Relaxed surfaces of KAl11O17 (P63/mmc)

Miller indices refer to the conventional cell with roughly a = 5.6 Å, c = 22.8 Å. A slab's termination, or an adsorbate's site, needn't be the most stable one. Unless it was free, the lattice is the bulk crystal's, which may come from another functional.

A (11-23) slab (88 Al, 8 K and 136 O atoms), relaxed in r2SCAN with the first 96 atoms held:
232
Lattice="9.6914 0 0 4.8457 24.2401 0 0 0 27.3385" pbc="T T F"
O 8.17 20.28 11.502
O 8.931 8.132 11.578
O 2.412 0.656 11.735
O 7.258 0.669 11.699
O 4.846 12.695 11.685
O 9.669 12.783 11.717
Al 6.461 20.805 11.695
Al 3.23 4.992 11.824
Al 9.691 21.334 11.891
Al 11.307 13.436 11.958
O 12.125 17.772 12.047
O 4.868 5.645 12.065
O 9.691 5.733 12.097
O 7.279 17.759 12.083
Al 12.922 21.863 12.086
O 5.606 10.296 12.203
O 11.213 22.388 12.28
O 6.461 22.507 12.324
Al 8.069 6.471 12.37
O 10.452 10.24 12.356
Al 4.034 18.593 12.364
Al 8.88 18.589 12.375
K 8.076 15.032 12.547
O 11.307 15.032 12.547
Al 4.034 11.47 12.73
Al 8.88 11.475 12.719
O 10.452 19.824 12.738
Al 8.069 23.593 12.724
O 6.461 7.557 12.77
O 11.213 7.676 12.814
O 5.606 19.768 12.891
O 4.846 0.091 12.997
O 9.713 0.178 13.029
Al 3.23 8.2 13.008
O 7.279 12.305 13.011
O 12.125 12.292 13.047
Al 11.307 16.628 13.136
Al 9.691 8.73 13.203
Al 8.076 0.831 13.27
O 2.412 5.154 13.395
O 7.258 5.168 13.359
Al 6.461 9.259 13.399
O 9.669 17.281 13.377
O 4.846 17.368 13.409
O 8.931 21.932 13.516
O 8.17 9.784 13.592
O 3.23 9.902 13.636
Al 5.657 5.989 13.676
Al 10.503 5.985 13.688
Al 6.468 18.107 13.682
O 13.776 21.875 13.668
K 1.615 2.427 13.859
O 8.076 2.427 13.859
Al 11.314 10.988 14.037
Al 5.657 23.11 14.031
Al 10.503 23.106 14.043
O 8.931 7.22 14.05
O 8.076 19.193 14.083
O 13.016 19.311 14.127
O 4.085 7.163 14.203
O 9.691 11.727 14.309
O 4.824 11.814 14.342
Al 11.307 19.836 14.32
O 7.258 23.941 14.324
Al 8.076 4.023 14.448
O 12.103 23.927 14.359
Al 4.846 20.365 14.515
Al 6.461 12.467 14.583
O 9.713 4.677 14.689
O 4.846 4.764 14.722
O 7.279 16.803 14.672
O 12.125 16.79 14.707
Al 8.076 20.895 14.711
O 10.452 9.327 14.828
O 6.367 21.419 14.904
O 11.307 21.538 14.948
Al 3.223 5.502 14.994
O 5.606 9.271 14.981
Al 4.034 17.62 15
Al 8.88 17.625 14.988
K 3.23 14.063 15.172
O 6.461 14.063 15.172
Al 4.034 10.506 15.343
Al 12.915 22.624 15.349
O 1.615 6.588 15.395
O 6.367 6.707 15.439
Al 8.88 10.502 15.355
O 5.606 18.855 15.362
O 10.452 18.799 15.515
Al 8.076 7.232 15.632
O 2.434 11.336 15.636
O 4.846 23.362 15.622
O 7.279 11.323 15.672
O 9.713 23.45 15.654
Al 4.846 7.761 15.828
Al 6.461 15.659 15.761
O 9.711 2.175 7.79
O 2.071 7.298 8
O 5.132 19.421 7.982
O 9.293 23.516 8.237
Al 8.174 2.628 8.259
K 1.823 4.247 8.35
O 7.822 4.237 8.62
O 13.946 23.844 8.571
Al 10.285 7.94 8.66
O 8.788 8.774 8.744
Al 6.547 19.941 8.726
Al 0.788 0.928 8.811
O 7.027 1.427 8.773
O 8.05 20.96 8.797
Al 5.536 0.429 8.897
O 13.119 21.246 8.935
O 2.371 1.664 9.06
O 4.771 13.783 9.084
Al 3.998 19.412 9.335
Al 11.535 21.698 9.33
Al 8.163 22.733 9.319
O 4.68 6.641 9.393
O 7.428 18.595 9.421
O 12.112 18.724 9.376
Al 4.836 22.352 9.363
Al 8.163 5.653 9.463
O 9.696 6.392 9.454
Al 3.053 7.132 9.455
O 6.464 23.292 9.529
O 10.283 11.151 9.57
Al 6.276 14.264 9.63
O 5.41 11.193 9.806
K 12.714 15.831 9.793
O 11.417 23.393 9.778
Al 8.837 19.63 9.864
Al 8.125 0.24 10.054
Al 4.006 12.52 10.098
O 7.486 13.093 10.1
O 6.572 15.855 10.099
O 5.712 20.853 10.089
O 11.248 8.473 10.17
Al 9.017 12.114 10.194
O 10.373 20.726 10.163
O 6.308 8.616 10.288
Al 7.999 9.086 10.255
O 4.852 1.096 10.374
O 9.654 1.141 10.443
O 12.143 13.295 10.435
Al 6.476 17.513 10.512
Al 3.179 1.791 10.584
Al 4.882 9.699 10.644
O 2.326 6.029 10.692
Al 11.248 10.244 10.687
O 4.867 18.292 10.661
O 7.191 6.073 10.783
O 9.71 18.369 10.763
Al 5.538 7.015 10.902
O 3.265 10.672 10.913
O 8.026 10.794 11.013
Al 11.401 19 10.955
O 8.947 22.816 11.026
O 13.829 22.916 10.973
Al 10.509 6.979 11.098
O 3.323 3.354 11.294
Al 6.416 11.809 11.289
O 4.07 8.203 11.438
Al 5.665 24.114 11.434
K 6.194 3.35 11.467
O 12.863 20.186 11.524
Al 10.51 24.061 11.455
Al 11.342 8.282 15.934
Al 8.118 24.158 15.868
O 2.422 4.208 16.018
O 7.234 4.203 16.046
O 4.805 16.325 16.043
O 9.726 16.344 15.982
O 3.323 8.859 16.185
O 8.017 8.872 16.231
O 13.877 20.97 16.215
Al 5.707 5.165 16.3
O 8.847 20.852 16.307
O 3.315 1.543 16.37
Al 10.465 4.914 16.375
Al 11.257 17.234 16.372
Al 5.725 22.079 16.533
O 12.835 18.302 16.647
Al 3.578 3.135 16.693
O 4.073 6.298 16.681
Al 6.506 10.009 16.66
O 9.011 6.216 16.779
O 8.09 18.427 16.881
K 7.746 1.276 17.04
O 4.898 10.777 16.955
Al 10.599 22.285 16.955
O 12.21 22.934 16.967
O 7.131 23.114 16.965
O 9.642 10.889 17.093
Al 6.386 18.962 17.08
Al 9.728 19.365 17.087
Al 12.713 20.003 17.077
Al 11.317 11.606 17.187
O 7.275 15.844 17.297
O 9.612 3.797 17.411
O 4.923 3.897 17.42
O 5.472 8.395 17.459
Al 4.154 17.011 17.535
O 11.141 20.464 17.499
O 10.59 8.462 17.561
O 11.403 13.269 17.598
O 12.334 16.032 17.645
Al 8.861 16.572 17.594
O 6.512 20.752 17.598
Al 8.036 4.437 17.652
K 7.97 13.318 17.728
Al 8.032 21.779 17.659
Al 4.004 9.498 17.815
O 6.594 6.021 17.938
O 10.277 17.867 17.875
Al 9.871 6.927 18.148
Al 11.128 14.846 18.097
O 1.614 5.965 18.189
O 5.253 18.182 18.162
Al 6.925 7.835 18.312
O 2.628 10.586 18.288
O 9.468 22.345 18.33
Al 3.322 6.423 18.419
Al 8.998 9.642 18.36
O 7.23 9.79 18.381
O 9.611 15.32 18.62
Al 5.674 4.697 18.9
O 3.228 8.214 18.927
O 7.136 3.785 19.006
O 8.542 7.7 18.952
Al 11.476 9.262 19.036
O 4.332 5.561 19.516
O 10.052 9.807 19.744

A (11-22) slab (88 Al, 8 K and 136 O atoms), relaxed in r2SCAN with the first 100 atoms held:
232
Lattice="9.6914 0 0 0 23.4189 0 0 0 27.9608" pbc="T T F"
Al 0.811 0.665 11.845
Al 5.657 0.668 11.833
O 4.868 6.512 11.837
Al 4.034 12.375 11.845
Al 8.88 12.378 11.833
O 9.669 18.221 11.837
O 0 6.602 11.859
O 4.846 18.312 11.859
O 7.258 1.526 12.031
Al 8.069 7.366 12.047
O 7.279 13.235 12.031
Al 6.468 19.076 12.047
O 2.412 1.517 12.068
O 2.434 13.226 12.068
O 6.461 8.491 12.323
O 8.076 20.2 12.323
O 1.521 8.613 12.354
O 3.324 20.323 12.354
Al 3.23 9.156 12.487
Al 1.615 20.866 12.487
Al 0 9.704 12.622
Al 4.846 21.414 12.622
Al 6.461 10.252 12.757
Al 8.076 21.962 12.757
O 8.17 10.795 12.89
O 3.23 10.918 12.921
O 6.367 22.504 12.89
O 1.615 22.627 12.921
Al 3.223 0.333 13.197
O 2.412 6.173 13.213
O 7.258 6.182 13.176
Al 1.622 12.042 13.197
O 2.434 17.882 13.213
O 7.279 17.891 13.176
O 4.846 1.097 13.385
O 0.022 1.187 13.408
Al 0.811 7.031 13.411
Al 5.657 7.034 13.399
O 0 12.806 13.385
O 4.824 12.897 13.408
Al 4.034 18.74 13.411
Al 8.88 18.743 13.399
Al 8.076 1.863 13.574
O 8.931 8.299 13.633
Al 6.461 13.573 13.574
O 5.606 20.008 13.633
O 4.085 8.26 13.791
O 0.761 19.969 13.791
K 1.615 3.515 13.98
O 8.076 3.515 13.98
K 3.23 15.225 13.98
O 6.461 15.225 13.98
O 0.761 10.48 14.17
O 4.085 22.19 14.17
O 5.606 10.441 14.328
O 8.931 22.151 14.328
Al 8.076 5.167 14.387
Al 6.461 16.877 14.387
Al 0.811 0 14.55
Al 4.034 11.709 14.55
O 0.022 5.843 14.553
O 4.846 5.934 14.575
Al 8.88 11.706 14.562
O 0 17.643 14.575
O 4.824 17.553 14.553
Al 5.657 23.416 14.562
O 2.412 0.858 14.747
O 2.434 12.567 14.747
O 7.258 0.849 14.784
Al 3.223 6.698 14.763
O 7.279 12.558 14.784
Al 1.622 18.407 14.763
O 1.615 7.822 15.04
O 3.23 19.532 15.04
O 6.367 7.945 15.07
O 8.17 19.654 15.07
Al 8.076 8.488 15.204
Al 6.461 20.197 15.204
Al 4.846 9.036 15.339
Al 0 20.745 15.339
Al 1.615 9.584 15.474
Al 3.23 21.293 15.474
O 3.324 10.127 15.607
O 8.076 10.249 15.637
O 1.521 21.836 15.607
O 6.461 21.959 15.637
O 2.412 5.514 15.893
O 7.258 5.504 15.93
Al 6.468 11.374 15.914
O 2.434 17.223 15.893
O 7.279 17.214 15.93
Al 8.069 23.083 15.914
O 0 0.428 16.102
O 4.868 0.519 16.124
Al 0.811 6.365 16.116
Al 5.657 6.362 16.128
O 4.846 12.138 16.102
O 9.669 12.228 16.124
Al 4.034 18.075 16.116
Al 8.88 18.072 16.128
O 2.031 7.699 7.579
O 0.015 2.57 7.968
Al 0.571 8.425 8.201
O 8.797 9.325 8.222
K 1.796 4.663 8.298
Al 8.168 3.068 8.388
O 7.828 4.707 8.581
O 4.443 23.144 8.74
O 0.717 11.882 8.814
O 9.094 0.106 9.034
O 7.019 1.928 9.011
O 4.673 7.23 9.042
Al 3.027 7.656 9.023
O 0.221 19.035 9.047
Al 0.778 1.444 9.125
O 9.681 6.971 9.143
O 7.418 13.542 9.083
Al 5.528 0.96 9.243
Al 8.945 12.707 9.236
O 2.366 2.193 9.282
Al 8.173 6.201 9.266
O 1.559 9.107 9.628
Al 1.661 19.67 9.644
O 3.183 20.687 9.59
O 6.234 9.383 9.688
Al 7.986 9.735 9.702
O 8.252 21.001 9.697
Al 3.304 22.507 9.908
Al 1.608 10.926 9.955
Al 6.666 21.476 10.034
Al 9.661 22.13 9.99
O 1.605 23.081 10.063
Al 4.793 10.261 10.239
O 3.341 11.254 10.159
O 8.071 11.458 10.275
O 6.559 23.218 10.285
Al 8.12 0.908 10.443
O 2.323 6.716 10.397
Al 8.785 19.224 10.41
O 7.177 6.825 10.482
Al 5.524 7.688 10.528
Al 6.495 12.885 10.459
O 2.562 18.433 10.487
O 7.168 18.603 10.465
O 4.845 1.8 10.632
K 6.656 15.999 10.567
O 9.652 1.838 10.722
Al 0.824 7.722 10.733
O 4.891 13.467 10.685
O 9.623 13.603 10.684
Al 3.168 2.502 10.785
Al 3.969 19.488 10.807
O 0.852 20.734 10.899
O 4.073 8.86 10.997
O 5.507 20.617 11.005
O 8.917 8.865 11.068
Al 1.403 14.27 11.202
O 3.329 4.138 11.293
O 1.713 15.872 11.349
O 5.588 11.174 11.521
O 8.975 22.878 11.528
K 6.169 4.125 11.648
O 0.774 11.129 11.618
O 4.099 22.787 11.587
Al 3.236 5.818 11.653
Al 1.591 17.517 11.696
Al 3.255 1.223 16.265
O 4.072 7.611 16.343
Al 1.61 12.922 16.307
K 8.368 14.615 16.313
O 8.949 7.566 16.44
O 5.562 19.281 16.433
O 0.747 19.371 16.374
O 3.133 2.868 16.612
O 1.517 14.601 16.668
Al 3.443 4.47 16.759
O 5.621 9.875 16.893
O 0.772 9.88 16.964
O 9.03 21.542 16.955
O 3.994 21.424 17.062
Al 4.021 11.018 17.228
Al 1.678 16.237 17.176
O 4.885 16.902 17.239
Al 0.876 22.671 17.154
O 4.914 5.136 17.277
O 9.646 5.273 17.276
O 0 16.94 17.329
K 7.881 2.741 17.394
Al 9.013 11.052 17.432
O 7.369 0.137 17.495
O 2.284 0.307 17.474
Al 8.042 5.855 17.502
O 7.36 11.914 17.479
Al 6.417 17.832 17.517
O 2.523 12.024 17.564
Al 5.752 22.935 17.551
O 6.466 7.282 17.685
Al 0.053 8.479 17.722
O 7.978 18.941 17.675
O 1.505 7.486 17.802
O 3.241 19.078 17.898
Al 7.871 20.683 17.926
Al 3.237 7.814 18.005
Al 4.876 20.029 17.97
Al 1.541 19.652 18.052
Al 6.551 9.005 18.259
O 8.303 9.357 18.273
O 3.287 9.633 18.333
O 6.285 21.158 18.264
Al 3.185 22.489 18.317
O 1.663 21.471 18.37
Al 5.592 6.033 18.724
Al 6.364 12.539 18.695
O 2.48 16.547 18.679
Al 9.009 17.78 18.718
O 4.856 11.769 18.818
Al 4.068 17.296 18.836
O 7.12 5.198 18.878
Al 1.819 11.084 18.937
O 0.173 11.51 18.919
O 7.518 16.812 18.95
O 5.443 18.634 18.927
O 4.624 23.124 18.914
O 4.129 6.858 19.147
O 0.403 19.015 19.221
O 6.709 14.033 19.38
Al 6.369 15.672 19.573
O 5.74 9.415 19.739
K 3.05 14.077 19.663
Al 4.275 10.315 19.76
O 4.831 16.169 19.992
O 2.815 11.041 20.381

A (10-12) slab (66 Al, 6 K and 102 O atoms), relaxed in r2SCAN:
174
Lattice="5.5953 0 0 0 24.7196 0 0 0 28.5181" pbc="T T F"
O 2.798 9.79 7.9
Al 0 1.344 7.961
O 0 9.758 8.041
Al 1.401 8.59 8.353
Al 4.194 8.59 8.353
O 0 19.82 8.424
Al 0 22.572 8.411
O 1.413 2.02 8.476
O 4.182 2.02 8.476
O 2.798 7.374 8.472
O 2.798 19.475 8.505
O 0 7.413 8.604
K 0 17.192 8.626
O 0 24.434 8.59
Al 2.798 11.332 8.728
O 1.418 14.524 8.742
O 4.177 14.524 8.742
O 1.514 21.992 8.692
O 4.081 21.992 8.692
O 2.798 24.38 9.023
Al 2.798 2.734 9.26
Al 0 13.85 9.322
Al 1.439 20.107 9.322
Al 4.156 20.107 9.322
O 2.798 4.404 9.445
O 1.332 11.722 9.524
O 4.263 11.722 9.524
Al 2.798 14.808 9.749
Al 2.798 22.668 9.714
Al 2.798 6.094 9.782
Al 0 10.484 9.755
Al 1.458 0.426 9.963
Al 4.137 0.426 9.963
O 1.332 9.072 10.168
O 4.263 9.072 10.168
Al 0 7.553 10.432
O 2.798 16.266 10.641
O 2.798 1.529 10.66
O 1.369 18.842 10.704
O 4.227 18.842 10.704
K 0 4.001 10.786
O 1.386 6.445 10.805
O 4.209 6.445 10.805
O 2.798 21.209 10.777
O 0 1.123 10.859
O 0 21.08 10.872
O 0 13.438 11.034
O 2.798 13.46 11.022
O 1.477 23.62 11.02
O 4.119 23.62 11.02
Al 2.798 17.902 11.131
Al 2.798 9.295 11.177
Al 1.406 12.389 11.43
Al 4.189 12.389 11.43
O 0 10.916 11.614
Al 0 22.648 11.583
Al 0 19.385 11.726
O 2.798 10.981 11.786
O 0 8.024 12.323
Al 2.798 24.184 12.334
O 2.798 8.078 12.467
Al 2.798 20.969 12.504
Al 1.395 6.643 12.637
Al 4.2 6.643 12.637
Al 0 1.106 12.768
O 0 5.534 13.007
Al 0 9.735 12.973
O 2.798 17.888 12.969
O 0 17.969 12.961
O 2.798 5.588 13.051
O 1.317 20.174 13.132
O 4.278 20.174 13.132
O 1.432 0.186 13.287
O 4.163 0.186 13.287
O 0 2.724 13.339
O 1.408 12.588 13.269
O 4.187 12.588 13.269
K 2.798 15.197 13.266
O 2.798 22.657 13.295
O 0 22.583 13.354
Al 2.798 11.478 13.669
O 1.482 9.901 13.97
O 4.113 9.901 13.97
Al 1.391 18.415 13.985
Al 4.205 18.415 13.985
Al 0 4.205 14.208
Al 2.798 8.56 14.259
Al 0 12.916 14.31
Al 0 20.92 14.259
O 1.482 7.219 14.548
O 4.113 7.219 14.548
Al 1.391 23.425 14.533
Al 4.205 23.425 14.533
Al 2.798 5.643 14.849
O 1.408 4.532 15.249
O 4.187 4.532 15.249
O 0 14.396 15.179
O 1.432 16.934 15.231
O 4.163 16.934 15.231
O 2.798 19.184 15.223
O 0 19.257 15.165
K 2.798 1.924 15.252
O 1.317 21.667 15.387
O 4.278 21.667 15.387
Al 0 7.386 15.546
O 2.798 11.532 15.467
O 0 11.587 15.511
O 2.798 23.952 15.549
O 0 23.872 15.557
Al 0 16.015 15.75
Al 1.395 10.477 15.881
Al 4.2 10.477 15.881
Al 2.798 20.871 16.014
O 2.798 9.042 16.051
O 0 9.096 16.196
Al 2.798 17.656 16.184
O 2.798 6.14 16.732
Al 0 22.455 16.792
O 0 6.205 16.904
Al 0 19.192 16.936
Al 1.406 4.732 17.088
Al 4.189 4.732 17.088
Al 2.798 7.825 17.341
Al 2.798 23.939 17.387
O 0 3.683 17.484
O 2.798 3.661 17.496
O 1.477 18.22 17.498
O 4.119 18.22 17.498
O 0 20.76 17.647
O 1.386 10.676 17.713
O 4.209 10.676 17.713
K 0 13.12 17.732
O 0 15.998 17.66
O 2.798 20.631 17.741
O 1.369 22.999 17.814
O 4.227 22.999 17.814
O 2.798 0.855 17.877
O 2.798 15.592 17.859
Al 0 9.567 18.086
O 1.332 8.048 18.35
O 4.263 8.048 18.35
Al 1.458 16.695 18.556
Al 4.137 16.695 18.556
Al 2.798 11.027 18.736
Al 2.798 2.313 18.769
Al 0 6.636 18.763
Al 2.798 19.172 18.805
O 1.332 5.398 18.995
O 4.263 5.398 18.995
O 2.798 12.717 19.073
Al 0 3.27 19.196
Al 1.439 21.733 19.197
Al 4.156 21.733 19.197
Al 2.798 14.387 19.258
O 2.798 17.46 19.495
O 1.418 2.597 19.776
O 4.177 2.597 19.776
Al 2.798 5.788 19.79
O 1.514 19.848 19.826
O 4.081 19.848 19.826
O 0 9.707 19.914
O 0 17.406 19.929
K 0 24.648 19.892
O 2.798 9.746 20.046
O 1.413 15.101 20.042
O 4.182 15.101 20.042
O 2.798 22.365 20.014
Al 0 19.268 20.107
O 0 22.021 20.095
Al 1.401 8.531 20.165
Al 4.194 8.531 20.165
O 0 7.362 20.477
O 2.798 7.331 20.618
Al 0 15.777 20.557

A (11-21) slab (88 Al, 8 K and 136 O atoms), relaxed in r2SCAN with the first 100 atoms held:
232
Lattice="9.6914 0 0 4.8457 22.9121 0 0 0 28.3815" pbc="T T F"
O 4.868 7.339 11.926
O 9.691 7.431 11.938
O 7.279 18.797 11.907
O 12.125 18.793 11.945
Al 8.069 8.212 12.034
Al 8.88 19.669 12.028
Al 13.726 19.668 12.04
O 5.606 20.953 12.11
O 6.461 9.362 12.175
O 11.213 9.487 12.191
Al 3.23 10.042 12.259
Al 9.691 10.602 12.328
O 10.452 20.933 12.271
O 8.931 0.271 12.384
Al 6.461 11.162 12.397
O 4.085 0.251 12.546
O 8.17 11.717 12.465
O 3.23 11.843 12.48
Al 0.811 1.535 12.628
Al 5.657 1.536 12.615
Al 11.314 12.992 12.622
O 2.412 2.407 12.748
O 7.258 2.411 12.71
O 9.691 13.773 12.718
O 4.824 13.865 12.729
Al 6.461 14.556 12.814
O 6.461 16.245 13.022
K 12.922 16.245 13.022
Al 6.461 17.933 13.23
O 2.412 7.166 13.333
O 7.258 7.17 13.296
O 4.824 18.624 13.315
O 9.691 18.717 13.326
Al 5.657 8.042 13.416
Al 10.503 8.041 13.428
Al 11.314 19.498 13.422
O 8.931 9.326 13.498
O 12.922 20.647 13.563
O 8.17 20.772 13.579
Al 6.461 21.327 13.647
O 4.085 9.306 13.66
Al 9.691 21.887 13.716
O 10.452 11.556 13.772
Al 12.922 22.447 13.785
O 6.367 0.09 13.853
O 1.615 0.216 13.869
O 5.606 11.536 13.934
Al 3.223 1.365 14.01
Al 4.034 12.822 14.004
Al 8.88 12.82 14.016
O 4.846 2.146 14.106
O 9.713 2.238 14.118
O 7.279 13.692 14.136
O 12.125 13.697 14.099
Al 8.076 2.929 14.203
K 1.615 4.618 14.41
O 8.076 4.618 14.41
Al 8.076 6.306 14.618
O 9.713 6.997 14.703
O 4.846 7.09 14.714
O 7.279 18.451 14.722
O 12.125 18.456 14.684
Al 3.223 7.871 14.81
Al 8.88 19.326 14.817
Al 13.726 19.328 14.804
O 10.452 20.611 14.886
O 11.307 9.02 14.952
O 6.367 9.145 14.967
Al 8.076 9.7 15.036
O 5.606 20.592 15.048
Al 4.846 10.26 15.104
Al 11.307 10.821 15.173
O 3.324 11.375 15.242
O 8.931 22.841 15.161
O 8.076 11.501 15.257
O 13.776 22.822 15.322
Al 0.811 1.195 15.392
Al 5.657 1.193 15.405
Al 6.468 12.65 15.398
O 2.412 2.07 15.487
O 7.258 2.065 15.525
O 4.846 13.431 15.495
O 9.669 13.524 15.506
Al 11.307 14.215 15.591
K 8.076 15.903 15.799
O 11.307 15.903 15.799
Al 11.307 17.592 16.006
O 2.412 6.829 16.073
O 7.258 6.824 16.11
O 9.669 18.283 16.091
O 4.846 18.375 16.103
Al 5.657 7.699 16.205
Al 10.503 7.701 16.193
Al 6.468 19.156 16.199
O 4.085 8.985 16.275
O 8.076 20.305 16.34
O 8.931 8.965 16.436
O 13.016 20.431 16.356
Al 11.307 20.986 16.424
Al 4.846 21.546 16.493
O 2.045 8.059 7.553
O 8.837 9.78 7.998
Al 10.286 8.861 8.091
O 10.498 12.37 8.302
O 7.522 14.043 8.292
O 9.692 2.963 8.545
K 1.77 5.015 8.577
Al 9.026 13.218 8.618
Al 8.162 3.513 8.918
O 7.865 5.18 8.91
Al 3.041 8.14 8.989
O 7.39 19.534 9.029
O 4.689 7.738 9.065
K 5.685 16.844 9.094
O 9.685 7.534 9.195
Al 8.199 6.736 9.419
O 11.277 9.693 9.439
Al 8.007 10.318 9.421
O 10.516 20.943 9.363
O 6.263 9.951 9.462
Al 8.957 20.177 9.473
O 4.181 0.541 9.623
Al 11.353 11.53 9.554
O 6.982 2.499 9.656
O 3.407 11.922 9.693
O 8.104 12.102 9.776
Al 6.618 13.669 9.752
O 9.086 0.626 9.868
Al 0.742 1.989 9.856
O 2.295 2.826 9.944
Al 4.834 10.892 9.907
O 4.991 14.232 9.882
Al 5.474 1.583 10.011
O 9.649 14.246 9.985
O 11.508 16.61 10.152
Al 11.116 14.989 10.354
O 2.332 7.39 10.47
O 7.187 7.499 10.545
Al 5.533 8.355 10.491
O 9.598 18.829 10.55
O 4.897 18.967 10.577
Al 6.493 19.63 10.567
Al 10.524 8.422 10.686
Al 11.148 18.162 10.69
O 4.09 9.598 10.813
Al 11.338 21.57 10.761
O 8.919 9.602 10.891
O 8.125 21.02 10.884
O 13.027 21.122 10.939
Al 8.098 22.822 10.945
Al 4.759 22.244 11.008
O 1.535 0.386 11.073
O 6.478 0.496 11.114
O 5.614 11.972 11.058
Al 4.138 13.239 11.092
Al 8.081 1.551 11.179
O 10.476 11.896 11.172
O 4.847 2.589 11.336
Al 8.855 13.09 11.263
O 7.34 14.083 11.33
O 12.165 14.059 11.33
O 9.594 2.56 11.38
Al 3.159 3.257 11.37
O 3.319 4.936 11.71
Al 3.236 6.634 11.825
K 6.189 4.919 11.93
O 5.634 11.274 16.545
Al 8.037 22.074 16.47
O 6.362 22.694 16.581
O 10.481 11.308 16.666
Al 4.006 12.419 16.731
O 11.392 22.702 16.654
Al 8.024 1.009 16.779
O 9.636 1.838 16.917
Al 8.991 12.539 16.949
O 7.322 13.4 16.92
O 12.191 13.412 16.912
O 4.894 1.875 17.017
Al 3.247 2.601 16.958
Al 3.471 5.885 17.021
O 3.149 4.279 17.089
O 4.927 6.614 17.485
O 9.629 6.734 17.455
O 7.261 18.113 17.494
O 12.147 18.154 17.507
Al 13.672 19.134 17.548
Al 8.036 7.404 17.613
O 6.468 8.797 17.647
Al 9.744 10.008 17.576
O 11.177 8.989 17.738
Al 8.913 18.889 17.677
O 5.629 20.31 17.658
O 10.384 20.223 17.793
K 8.39 4.362 17.86
Al 3.229 9.318 17.892
O 13.913 22.54 17.923
Al 0.843 0.749 18.035
Al 6.538 10.576 18.018
O 8.3 10.966 18.009
O 3.266 11.137 17.969
Al 6.2 14.079 18.007
O 8.761 22.575 18.029
O 4.76 13.262 18.246
O 2.212 1.892 18.257
Al 11.489 12.624 18.342
O 9.864 13.221 18.356
Al 6.102 17.267 18.427
O 7.328 1.211 18.525
Al 5.558 1.06 18.555
O 6.436 15.639 18.58
Al 5.599 7.667 18.825
O 9.751 17.969 18.923
O 4.744 18.146 18.937
O 12.827 20.361 18.942
Al 9.517 21.248 18.941
Al 12.461 22.187 18.875
Al 11.327 18.667 19.007
O 7.146 6.885 19.072
O 4.115 8.504 19.144
O 8.096 20.284 19.208
Al 3.059 0.778 19.286
Al 4.192 11.951 19.35
Al 6.382 20.8 19.33
O 5.692 11.096 19.444
O 6.455 22.65 19.418
O 10.844 22.207 19.526
K 10.515 15.428 19.753
O 4.475 1.483 19.857
O 2.68 12.669 19.867
Al 13.682 19.283 20.186
O 12.199 18.448 20.504
O 5.381 20.194 20.598
